Relaxed crystal structures

LiTmHfSe4 (P4122), relaxed in r2SCAN+rVV10:
{"group": "P4_122", "cell": {"a": 7.938, "c": 11.141}, "sites": [["Tm", "4a", 0, 0.2577, 0], ["Hf", "4b", 0.5, 0.253, 0], ["Li", "4c", 0.2466, 0.2466, 0.375], ["Se", "8d", 0.9793, 0.2604, 0.2515], ["Se", "8d", 0.5042, 0.2623, 0.2398]]}

LiTmZrSe4 (P4122), relaxed in r2SCAN+rVV10:
{"group": "P4_122", "cell": {"a": 7.963, "c": 11.188}, "sites": [["Tm", "4a", 0, 0.256, 0], ["Zr", "4b", 0.5, 0.2517, 0], ["Li", "4c", 0.2467, 0.2467, 0.375], ["Se", "8d", 0.9814, 0.2586, 0.2505], ["Se", "8d", 0.5051, 0.2601, 0.2409]]}

LiTmZrSe4 (P4122), relaxed in r2SCAN:
{"group": "P4_122", "cell": {"a": 8.005, "c": 11.255}, "sites": [["Tm", "4a", 0, 0.2566, 0], ["Zr", "4b", 0.5, 0.2522, 0], ["Li", "4c", 0.2463, 0.2463, 0.375], ["Se", "8d", 0.9797, 0.2588, 0.2498], ["Se", "8d", 0.5057, 0.2604, 0.24]]}

NaTmZrSe4 (P2/c), relaxed in r2SCAN+rVV10:
{"group": "P2/c", "cell": {"a": 7.277, "b": 7.839, "c": 6.802, "beta": 108.8}, "sites": [["Tm", "2e", 0, 0.1272, 0.25], ["Zr", "2e", 0, 0.623, 0.25], ["Na", "2f", 0.5, 0.8683, 0.25], ["Se", "4g", 0.2298, 0.1328, 0.9895], ["Se", "4g", 0.2237, 0.6146, 1.0006]]}

RbTmZrSe4 (P-1), relaxed in r2SCAN+rVV10:
{"group": "P-1", "cell": {"a": 8.532, "b": 7.896, "c": 6.798, "alpha": 90.07, "beta": 97.33, "gamma": 76.92}, "sites": [["Tm", "2i", 0.0061, 0.1237, 0.2525], ["Zr", "2i", 0.0021, 0.6276, 0.2529], ["Rb", "2i", 0.5031, 0.746, 0.8202], ["Se", "2i", 0.1908, 0.0856, 0.9363], ["Se", "2i", 0.1914, 0.8181, 0.4398], ["Se", "2i", 0.1844, 0.5735, 0.9508], ["Se", "2i", 0.1878, 0.339, 0.4564]]}

RbTmHfSe4 (P-1), relaxed in r2SCAN+rVV10:
{"group": "P-1", "cell": {"a": 8.517, "b": 7.867, "c": 6.764, "alpha": 90.08, "beta": 97.15, "gamma": 77.05}, "sites": [["Tm", "2i", 0.0064, 0.124, 0.2528], ["Hf", "2i", 0.0016, 0.6275, 0.2527], ["Rb", "2i", 0.5024, 0.7454, 0.8189], ["Se", "2i", 0.1906, 0.0879, 0.9337], ["Se", "2i", 0.1912, 0.8166, 0.4374], ["Se", "2i", 0.1831, 0.5724, 0.9515], ["Se", "2i", 0.1868, 0.3417, 0.4568]]}

CsTmZrSe4 (P-1), relaxed in r2SCAN+rVV10:
{"group": "P-1", "cell": {"a": 8.926, "b": 7.901, "c": 6.806, "alpha": 90.05, "beta": 96.91, "gamma": 77.51}, "sites": [["Tm", "2i", 0.005, 0.1241, 0.2524], ["Zr", "2i", 0.0019, 0.6277, 0.252], ["Cs", "2i", 0.5029, 0.7457, 0.8172], ["Se", "2i", 0.1813, 0.0882, 0.935], ["Se", "2i", 0.1824, 0.8206, 0.4372], ["Se", "2i", 0.1756, 0.5754, 0.9489], ["Se", "2i", 0.1785, 0.3411, 0.4548]]}

TlTmHfSe4 (P-1), relaxed in r2SCAN+rVV10:
{"group": "P-1", "cell": {"a": 8.127, "b": 7.846, "c": 6.744, "alpha": 90.12, "beta": 97.57, "gamma": 76.51}, "sites": [["Tm", "2i", 0.0093, 0.1234, 0.2543], ["Hf", "2i", 0.0029, 0.6267, 0.2538], ["Tl", "2i", 0.5043, 0.7446, 0.8266], ["Se", "2i", 0.2002, 0.0857, 0.9342], ["Se", "2i", 0.2029, 0.814, 0.4404], ["Se", "2i", 0.1914, 0.5705, 0.9528], ["Se", "2i", 0.1991, 0.3395, 0.459]]}

KTmZrSe4 (P2/c), relaxed in r2SCAN+rVV10:
{"group": "P2/c", "cell": {"a": 8.154, "b": 7.865, "c": 6.819, "beta": 106.96}, "sites": [["Tm", "2e", 0, 0.127, 0.25], ["Zr", "2e", 0, 0.6261, 0.25], ["K", "2f", 0.5, 0.8507, 0.25], ["Se", "4g", 0.203, 0.1321, 0.9815], ["Se", "4g", 0.1956, 0.6137, 0.9907]]}

KTmZrSe4 (P-1), relaxed in r2SCAN+rVV10:
{"group": "P-1", "cell": {"a": 8.195, "b": 7.887, "c": 6.787, "alpha": 90.1, "beta": 97.71, "gamma": 76.36}, "sites": [["Tm", "2i", 0.0078, 0.1231, 0.2529], ["Zr", "2i", 0.0025, 0.6275, 0.2538], ["K", "2i", 0.5038, 0.7458, 0.8244], ["Se", "2i", 0.1996, 0.083, 0.9373], ["Se", "2i", 0.2004, 0.8155, 0.4428], ["Se", "2i", 0.1925, 0.572, 0.9523], ["Se", "2i", 0.1971, 0.3369, 0.4579]]}

KTmZrSe4 (Pnma), relaxed in r2SCAN+rVV10:
{"group": "Pnma", "cell": {"a": 12.648, "b": 3.965, "c": 14.766}, "sites": [["K", "4c", 0.2325, 0.25, 0.1717], ["Zr", "4c", 0.0512, 0.25, 0.3883], ["Tm", "4c", 0.0803, 0.25, 0.9052], ["Se", "4c", 0.088, 0.25, 0.5693], ["Se", "4c", 0.3073, 0.25, 0.8561], ["Se", "4c", 0.3758, 0.25, 0.5278], ["Se", "4c", 0.4672, 0.25, 0.2759]]}

KTmZrSe4 (P21/c), relaxed in r2SCAN+rVV10:
{"group": "P2_1/c", "cell": {"a": 7.958, "b": 14.77, "c": 12.544, "beta": 90.07}, "sites": [["K", "4e", 0.1276, 0.1705, 0.2357], ["K", "4e", 0.6233, 0.1727, 0.2372], ["Zr", "4e", 0.1282, 0.3948, 0.0573], ["Tm", "4e", 0.6253, 0.3915, 0.0593], ["Tm", "4e", 0.1245, 0.9006, 0.0818], ["Zr", "4e", 0.6284, 0.9043, 0.076], ["Se", "4e", 0.1178, 0.5728, 0.0889], ["Se", "4e", 0.6323, 0.5767, 0.0869], ["Se", "4e", 0.1138, 0.8488, 0.3011], ["Se", "4e", 0.6342, 0.8581, 0.2937], ["Se", "4e", 0.1319, 0.5237, 0.3777], ["Se", "4e", 0.6178, 0.525, 0.3782], ["Se", "4e", 0.135, 0.2818, 0.4753], ["Se", "4e", 0.6132, 0.2845, 0.4693]]}
